Relaxed structures from a DFT study of a free-standing 1.87 nm thick (101) film of CuAl2 (I4/mcm); 30 atomic layers, both faces Al-terminated and cut 0.34 Å above the next Cu layer

They can include metastable forms, forms that only their symmetry keeps from distorting, and reference structures, such as a clean host or a free molecule. Many lattices were held, and may come from another functional.

A film (20 Al and 10 Cu atoms), relaxed in PBEsol:
30
Lattice="4.8699 0 0 1.1798 4.7248 0 0 0 32.5" pbc="T T F"
Al 0.755 2.808 7.544
Cu 3.164 2.504 7.815
Al 1.975 0.291 8.163
Al 4.473 0.924 9.333
Cu 4.419 3.463 9.71
Al 1.996 2.808 10.058
Al 2 0.376 11.225
Cu 5.613 4.415 11.572
Al 4.355 2.208 11.903
Al 2.003 2.793 13.095
Cu 0.742 0.598 13.446
Al 4.356 4.628 13.776
Al 4.352 2.217 14.962
Cu 1.921 1.51 15.311
Al 1.838 4.04 15.655
Al 4.363 4.606 16.845
Cu 3.1 2.411 17.189
Al 0.668 1.705 17.538
Al 1.845 4.018 18.724
Cu 4.279 3.323 19.054
Al 3.017 1.128 19.405
Al 0.666 1.713 20.597
Cu 5.457 4.231 20.928
Al 3.021 3.546 21.275
Al 3.025 1.113 22.442
Cu 0.601 0.458 22.79
Al 5.417 2.997 23.167
Al 3.045 3.63 24.337
Cu 1.856 1.418 24.685
Al 4.266 1.114 24.956

A film (20 Al and 10 Cu atoms), relaxed in r2SCAN:
30
Lattice="4.8699 0 0 1.1798 4.7248 0 0 0 32.5" pbc="T T F"
Al 0.734 2.669 7.544
Cu 3.151 2.485 7.804
Al 1.967 0.268 8.212
Al 4.447 0.919 9.365
Cu 4.426 3.447 9.705
Al 1.996 2.796 10.046
Al 2.008 0.351 11.231
Cu 5.618 4.396 11.578
Al 4.356 2.197 11.911
Al 2.006 2.786 13.101
Cu 0.746 0.589 13.446
Al 4.359 4.629 13.778
Al 4.354 2.21 14.963
Cu 1.921 1.507 15.314
Al 1.842 4.04 15.659
Al 4.358 4.606 16.841
Cu 3.1 2.414 17.186
Al 0.667 1.711 17.537
Al 1.842 4.017 18.722
Cu 4.275 3.332 19.054
Al 3.014 1.136 19.399
Al 0.665 1.725 20.589
Cu 5.452 4.25 20.922
Al 3.013 3.571 21.269
Al 3.025 1.125 22.454
Cu 0.595 0.475 22.795
Al 5.444 3.002 23.135
Al 3.054 3.653 24.288
Cu 1.869 1.436 24.696
Al 4.287 1.252 24.956
